Relaxed structures from a DFT study of atomic C adsorbed on Ir(111) precovered with 3.9 C per nm²

They can include metastable forms and reference structures, such as a clean host or a free molecule. Learned potentials proposed many of the starting structures, and made any amorphous part.

A slab (C5Ir96), relaxed in rev-vdW-DF2 with the first 64 atoms held:
101
Lattice="10.9144 0 0 -5.4572 9.4522 0 0 0 25" pbc="T T F"
Ir 1.364 0.788 6
Ir 4.093 0.788 6
Ir 6.822 0.788 6
Ir 9.55 0.788 6
Ir 0 3.151 6
Ir 2.729 3.151 6
Ir 5.457 3.151 6
Ir 8.186 3.151 6
Ir -1.364 5.514 6
Ir 1.364 5.514 6
Ir 4.093 5.514 6
Ir 6.822 5.514 6
Ir -2.729 7.877 6
Ir 0 7.877 6
Ir 2.729 7.877 6
Ir 5.457 7.877 6
Ir 0 0 8.228
Ir 2.729 0 8.228
Ir 5.457 0 8.228
Ir 8.186 0 8.228
Ir -1.364 2.363 8.228
Ir 1.364 2.363 8.228
Ir 4.093 2.363 8.228
Ir 6.822 2.363 8.228
Ir -2.729 4.726 8.228
Ir 0 4.726 8.228
Ir 2.729 4.726 8.228
Ir 5.457 4.726 8.228
Ir -4.093 7.089 8.228
Ir -1.364 7.089 8.228
Ir 1.364 7.089 8.228
Ir 4.093 7.089 8.228
Ir 0 1.575 10.456
Ir 2.729 1.575 10.456
Ir 5.457 1.575 10.456
Ir 8.186 1.575 10.456
Ir -1.364 3.938 10.456
Ir 1.364 3.938 10.456
Ir 4.093 3.938 10.456
Ir 6.822 3.938 10.456
Ir -2.729 6.301 10.456
Ir 0 6.301 10.456
Ir 2.729 6.301 10.456
Ir 5.457 6.301 10.456
Ir -4.093 8.665 10.456
Ir -1.364 8.665 10.456
Ir 1.364 8.665 10.456
Ir 4.093 8.665 10.456
Ir 1.364 0.788 12.684
Ir 4.093 0.788 12.684
Ir 6.822 0.788 12.684
Ir 9.55 0.788 12.684
Ir 0 3.151 12.684
Ir 2.729 3.151 12.684
Ir 5.457 3.151 12.684
Ir 8.186 3.151 12.684
Ir -1.364 5.514 12.684
Ir 1.364 5.514 12.684
Ir 4.093 5.514 12.684
Ir 6.822 5.514 12.684
Ir -2.729 7.877 12.684
Ir 0 7.877 12.684
Ir 2.729 7.877 12.684
Ir 5.457 7.877 12.684
Ir 8.189 0.006 14.898
Ir 1.368 2.349 14.911
Ir -1.36 2.358 14.909
Ir 4.11 2.363 14.88
Ir 6.824 2.367 14.864
Ir -2.704 4.728 14.923
Ir 0.005 4.733 14.868
Ir 2.729 4.731 14.895
Ir 5.47 4.717 14.901
Ir -4.089 7.091 14.897
Ir -1.357 7.078 14.877
Ir 1.356 7.073 14.911
Ir 4.109 7.085 14.906
Ir -5.454 9.444 14.86
Ir -2.728 9.441 14.91
Ir 0.018 9.441 14.919
Ir 8.211 1.544 17.134
Ir 0.022 1.591 17.142
Ir 2.801 1.601 17.082
Ir -1.368 3.892 17.14
Ir 1.426 3.863 17.142
Ir -4.065 8.632 17.131
Ir 1.407 8.62 17.071
Ir 5.411 1.55 17.158
Ir 4.067 3.906 17.204
Ir 6.857 3.967 17.161
Ir -2.8 6.287 17.163
Ir 0.052 6.314 17.247
Ir 2.736 6.343 17.213
Ir 5.495 6.259 17.206
Ir -1.367 8.736 17.152
Ir 4.041 8.657 17.155
C 6.836 2.35 18.227
C 0.037 4.576 18.25
C -1.456 7.158 18.241
C 5.46 9.436 18.219
C 4.092 5.497 18.325

A slab (C5Ir96), relaxed in rev-vdW-DF2 with the first 64 atoms held:
101
Lattice="10.9144 0 0 -5.4572 9.4522 0 0 0 25" pbc="T T F"
Ir 1.364 0.788 6
Ir 4.093 0.788 6
Ir 6.822 0.788 6
Ir 9.55 0.788 6
Ir 0 3.151 6
Ir 2.729 3.151 6
Ir 5.457 3.151 6
Ir 8.186 3.151 6
Ir -1.364 5.514 6
Ir 1.364 5.514 6
Ir 4.093 5.514 6
Ir 6.822 5.514 6
Ir -2.729 7.877 6
Ir 0 7.877 6
Ir 2.729 7.877 6
Ir 5.457 7.877 6
Ir 0 0 8.228
Ir 2.729 0 8.228
Ir 5.457 0 8.228
Ir 8.186 0 8.228
Ir -1.364 2.363 8.228
Ir 1.364 2.363 8.228
Ir 4.093 2.363 8.228
Ir 6.822 2.363 8.228
Ir -2.729 4.726 8.228
Ir 0 4.726 8.228
Ir 2.729 4.726 8.228
Ir 5.457 4.726 8.228
Ir -4.093 7.089 8.228
Ir -1.364 7.089 8.228
Ir 1.364 7.089 8.228
Ir 4.093 7.089 8.228
Ir 0 1.575 10.456
Ir 2.729 1.575 10.456
Ir 5.457 1.575 10.456
Ir 8.186 1.575 10.456
Ir -1.364 3.938 10.456
Ir 1.364 3.938 10.456
Ir 4.093 3.938 10.456
Ir 6.822 3.938 10.456
Ir -2.729 6.301 10.456
Ir 0 6.301 10.456
Ir 2.729 6.301 10.456
Ir 5.457 6.301 10.456
Ir -4.093 8.665 10.456
Ir -1.364 8.665 10.456
Ir 1.364 8.665 10.456
Ir 4.093 8.665 10.456
Ir 1.364 0.788 12.684
Ir 4.093 0.788 12.684
Ir 6.822 0.788 12.684
Ir 9.55 0.788 12.684
Ir 0 3.151 12.684
Ir 2.729 3.151 12.684
Ir 5.457 3.151 12.684
Ir 8.186 3.151 12.684
Ir -1.364 5.514 12.684
Ir 1.364 5.514 12.684
Ir 4.093 5.514 12.684
Ir 6.822 5.514 12.684
Ir -2.729 7.877 12.684
Ir 0 7.877 12.684
Ir 2.729 7.877 12.684
Ir 5.457 7.877 12.684
Ir 2.728 0.005 14.889
Ir -1.362 2.36 14.918
Ir 1.365 2.355 14.867
Ir 4.103 2.361 14.907
Ir 6.828 2.355 14.875
Ir -2.721 4.716 14.89
Ir 0.015 4.718 14.896
Ir 2.734 4.735 14.924
Ir 5.464 4.721 14.899
Ir -4.091 7.091 14.894
Ir -1.354 7.097 14.905
Ir 1.375 7.09 14.867
Ir 4.093 7.092 14.877
Ir -5.449 9.448 14.898
Ir 0.019 9.447 14.897
Ir 2.733 9.438 14.925
Ir 2.791 1.572 17.146
Ir 4.117 3.933 17.057
Ir -1.361 3.971 17.066
Ir 1.37 3.964 17.133
Ir -0.038 6.242 17.146
Ir 5.518 6.246 17.145
Ir 1.34 8.689 17.138
Ir -0.032 1.539 17.16
Ir 5.412 1.535 17.164
Ir 8.246 1.538 17.166
Ir 6.847 3.994 17.157
Ir -2.702 6.242 17.225
Ir 2.753 6.262 17.249
Ir -4.081 8.657 17.2
Ir -1.356 8.696 17.203
Ir 4.15 8.714 17.156
C 1.389 2.364 18.218
C 6.831 2.359 18.209
C 1.255 7.123 18.249
C 4.24 7.125 18.263
C -2.727 7.872 18.323

A slab (C5Ir96), relaxed in rev-vdW-DF2 with the first 64 atoms held:
101
Lattice="10.9144 0 0 -5.4572 9.4522 0 0 0 25" pbc="T T F"
Ir 1.364 0.788 6
Ir 4.093 0.788 6
Ir 6.822 0.788 6
Ir 9.55 0.788 6
Ir 0 3.151 6
Ir 2.729 3.151 6
Ir 5.457 3.151 6
Ir 8.186 3.151 6
Ir -1.364 5.514 6
Ir 1.364 5.514 6
Ir 4.093 5.514 6
Ir 6.822 5.514 6
Ir -2.729 7.877 6
Ir 0 7.877 6
Ir 2.729 7.877 6
Ir 5.457 7.877 6
Ir 0 0 8.228
Ir 2.729 0 8.228
Ir 5.457 0 8.228
Ir 8.186 0 8.228
Ir -1.364 2.363 8.228
Ir 1.364 2.363 8.228
Ir 4.093 2.363 8.228
Ir 6.822 2.363 8.228
Ir -2.729 4.726 8.228
Ir 0 4.726 8.228
Ir 2.729 4.726 8.228
Ir 5.457 4.726 8.228
Ir -4.093 7.089 8.228
Ir -1.364 7.089 8.228
Ir 1.364 7.089 8.228
Ir 4.093 7.089 8.228
Ir 0 1.575 10.456
Ir 2.729 1.575 10.456
Ir 5.457 1.575 10.456
Ir 8.186 1.575 10.456
Ir -1.364 3.938 10.456
Ir 1.364 3.938 10.456
Ir 4.093 3.938 10.456
Ir 6.822 3.938 10.456
Ir -2.729 6.301 10.456
Ir 0 6.301 10.456
Ir 2.729 6.301 10.456
Ir 5.457 6.301 10.456
Ir -4.093 8.665 10.456
Ir -1.364 8.665 10.456
Ir 1.364 8.665 10.456
Ir 4.093 8.665 10.456
Ir 1.364 0.788 12.684
Ir 4.093 0.788 12.684
Ir 6.822 0.788 12.684
Ir 9.55 0.788 12.684
Ir 0 3.151 12.684
Ir 2.729 3.151 12.684
Ir 5.457 3.151 12.684
Ir 8.186 3.151 12.684
Ir -1.364 5.514 12.684
Ir 1.364 5.514 12.684
Ir 4.093 5.514 12.684
Ir 6.822 5.514 12.684
Ir -2.729 7.877 12.684
Ir 0 7.877 12.684
Ir 2.729 7.877 12.684
Ir 5.457 7.877 12.684
Ir 2.742 0.008 14.881
Ir 5.46 0.003 14.91
Ir 1.368 2.369 14.902
Ir 4.106 2.366 14.865
Ir 6.839 2.368 14.927
Ir 9.547 2.365 14.88
Ir -2.722 4.714 14.866
Ir -0.003 4.716 14.918
Ir 2.736 4.734 14.925
Ir 5.455 4.718 14.91
Ir -1.349 7.07 14.903
Ir 1.378 7.088 14.875
Ir 4.084 7.08 14.865
Ir 6.817 7.076 14.913
Ir 2.74 9.435 14.915
Ir 5.458 9.448 14.899
Ir 1.37 3.929 17.062
Ir 6.796 3.939 17.144
Ir 4.095 3.953 17.149
Ir -0.035 6.278 17.136
Ir 5.502 6.283 17.137
Ir -4.029 8.695 17.081
Ir -1.388 8.652 17.063
Ir 4.14 8.697 17.139
Ir 0.08 1.523 17.161
Ir 2.69 1.537 17.161
Ir 8.162 1.507 17.171
Ir 5.514 1.551 17.174
Ir -2.728 6.389 17.162
Ir 1.336 8.723 17.158
Ir -1.325 3.94 17.259
Ir 2.724 6.254 17.26
C 4.097 2.35 18.236
C 9.584 2.219 18.266
C 8.093 4.807 18.258
C 1.237 7.149 18.268
C 4.211 7.143 18.26

A slab (C5Ir96), relaxed in rev-vdW-DF2 with the first 64 atoms held:
101
Lattice="10.9144 0 0 -5.4572 9.4522 0 0 0 25" pbc="T T F"
Ir 1.364 0.788 6
Ir 4.093 0.788 6
Ir 6.822 0.788 6
Ir 9.55 0.788 6
Ir 0 3.151 6
Ir 2.729 3.151 6
Ir 5.457 3.151 6
Ir 8.186 3.151 6
Ir -1.364 5.514 6
Ir 1.364 5.514 6
Ir 4.093 5.514 6
Ir 6.822 5.514 6
Ir -2.729 7.877 6
Ir 0 7.877 6
Ir 2.729 7.877 6
Ir 5.457 7.877 6
Ir 0 0 8.228
Ir 2.729 0 8.228
Ir 5.457 0 8.228
Ir 8.186 0 8.228
Ir -1.364 2.363 8.228
Ir 1.364 2.363 8.228
Ir 4.093 2.363 8.228
Ir 6.822 2.363 8.228
Ir -2.729 4.726 8.228
Ir 0 4.726 8.228
Ir 2.729 4.726 8.228
Ir 5.457 4.726 8.228
Ir -4.093 7.089 8.228
Ir -1.364 7.089 8.228
Ir 1.364 7.089 8.228
Ir 4.093 7.089 8.228
Ir 0 1.575 10.456
Ir 2.729 1.575 10.456
Ir 5.457 1.575 10.456
Ir 8.186 1.575 10.456
Ir -1.364 3.938 10.456
Ir 1.364 3.938 10.456
Ir 4.093 3.938 10.456
Ir 6.822 3.938 10.456
Ir -2.729 6.301 10.456
Ir 0 6.301 10.456
Ir 2.729 6.301 10.456
Ir 5.457 6.301 10.456
Ir -4.093 8.665 10.456
Ir -1.364 8.665 10.456
Ir 1.364 8.665 10.456
Ir 4.093 8.665 10.456
Ir 1.364 0.788 12.684
Ir 4.093 0.788 12.684
Ir 6.822 0.788 12.684
Ir 9.55 0.788 12.684
Ir 0 3.151 12.684
Ir 2.729 3.151 12.684
Ir 5.457 3.151 12.684
Ir 8.186 3.151 12.684
Ir -1.364 5.514 12.684
Ir 1.364 5.514 12.684
Ir 4.093 5.514 12.684
Ir 6.822 5.514 12.684
Ir -2.729 7.877 12.684
Ir 0 7.877 12.684
Ir 2.729 7.877 12.684
Ir 5.457 7.877 12.684
Ir 2.733 0.012 14.893
Ir 5.464 0.009 14.873
Ir -1.364 2.366 14.914
Ir 1.364 2.359 14.865
Ir 4.105 2.355 14.918
Ir 6.831 2.358 14.899
Ir 0.004 4.715 14.891
Ir 2.747 4.715 14.915
Ir 5.471 4.72 14.918
Ir 8.181 4.715 14.873
Ir -1.35 7.081 14.918
Ir 1.375 7.091 14.891
Ir 4.096 7.091 14.865
Ir 6.814 7.08 14.893
Ir -5.449 9.448 14.923
Ir 2.726 9.45 14.914
Ir 2.759 1.549 17.136
Ir -1.296 3.943 17.135
Ir 4.12 3.923 17.067
Ir 0.058 6.268 17.067
Ir 5.495 6.288 17.136
Ir -4.06 8.646 17.073
Ir 1.394 8.602 17.135
Ir -0.033 1.541 17.175
Ir 8.247 1.54 17.161
Ir 1.383 3.987 17.167
Ir 2.696 6.261 17.167
Ir -2.723 6.377 17.154
Ir -1.426 8.622 17.154
Ir 4.106 8.711 17.175
Ir 5.422 1.569 17.262
Ir 6.809 3.972 17.262
C 1.385 2.359 18.232
C 4.106 7.073 18.232
C 6.927 2.302 18.303
C -2.571 4.818 18.261
C -0.001 9.27 18.261

A slab (C4Ir96), relaxed in rev-vdW-DF2 with the first 64 atoms held:
100
Lattice="10.9144 0 0 -5.4572 9.4522 0 0 0 25" pbc="T T F"
Ir 1.364 0.788 6
Ir 4.093 0.788 6
Ir 6.822 0.788 6
Ir 9.55 0.788 6
Ir 0 3.151 6
Ir 2.729 3.151 6
Ir 5.457 3.151 6
Ir 8.186 3.151 6
Ir -1.364 5.514 6
Ir 1.364 5.514 6
Ir 4.093 5.514 6
Ir 6.822 5.514 6
Ir -2.729 7.877 6
Ir 0 7.877 6
Ir 2.729 7.877 6
Ir 5.457 7.877 6
Ir 0 0 8.228
Ir 2.729 0 8.228
Ir 5.457 0 8.228
Ir 8.186 0 8.228
Ir -1.364 2.363 8.228
Ir 1.364 2.363 8.228
Ir 4.093 2.363 8.228
Ir 6.822 2.363 8.228
Ir -2.729 4.726 8.228
Ir 0 4.726 8.228
Ir 2.729 4.726 8.228
Ir 5.457 4.726 8.228
Ir -4.093 7.089 8.228
Ir -1.364 7.089 8.228
Ir 1.364 7.089 8.228
Ir 4.093 7.089 8.228
Ir 0 1.575 10.456
Ir 2.729 1.575 10.456
Ir 5.457 1.575 10.456
Ir 8.186 1.575 10.456
Ir -1.364 3.938 10.456
Ir 1.364 3.938 10.456
Ir 4.093 3.938 10.456
Ir 6.822 3.938 10.456
Ir -2.729 6.301 10.456
Ir 0 6.301 10.456
Ir 2.729 6.301 10.456
Ir 5.457 6.301 10.456
Ir -4.093 8.665 10.456
Ir -1.364 8.665 10.456
Ir 1.364 8.665 10.456
Ir 4.093 8.665 10.456
Ir 1.364 0.788 12.684
Ir 4.093 0.788 12.684
Ir 6.822 0.788 12.684
Ir 9.55 0.788 12.684
Ir 0 3.151 12.684
Ir 2.729 3.151 12.684
Ir 5.457 3.151 12.684
Ir 8.186 3.151 12.684
Ir -1.364 5.514 12.684
Ir 1.364 5.514 12.684
Ir 4.093 5.514 12.684
Ir 6.822 5.514 12.684
Ir -2.729 7.877 12.684
Ir 0 7.877 12.684
Ir 2.729 7.877 12.684
Ir 5.457 7.877 12.684
Ir 0.003 0.001 14.862
Ir 8.191 0.011 14.905
Ir -1.362 2.358 14.916
Ir 1.361 2.352 14.918
Ir 4.108 2.36 14.889
Ir 6.828 2.365 14.867
Ir -2.704 4.723 14.931
Ir -0.001 4.729 14.87
Ir 2.72 4.726 14.892
Ir 5.473 4.716 14.896
Ir -4.088 7.095 14.904
Ir -1.361 7.079 14.878
Ir 1.35 7.073 14.91
Ir 4.108 7.095 14.903
Ir -2.729 9.446 14.909
Ir 0.018 9.44 14.922
Ir 8.206 1.548 17.141
Ir 0.014 1.589 17.145
Ir 2.792 1.598 17.09
Ir -1.369 3.893 17.147
Ir 4.071 3.958 17.074
Ir 5.448 6.241 17.085
Ir 2.772 6.307 17.077
Ir -4.063 8.64 17.133
Ir 1.401 8.621 17.071
Ir 5.407 1.547 17.158
Ir 1.46 3.88 17.151
Ir 6.82 3.998 17.169
Ir -2.804 6.294 17.169
Ir 4.03 8.614 17.166
Ir -1.37 8.736 17.162
Ir 0.05 6.316 17.254
C 6.82 2.358 18.217
C 0.043 4.583 18.244
C -1.458 7.158 18.25
C 5.456 9.421 18.211
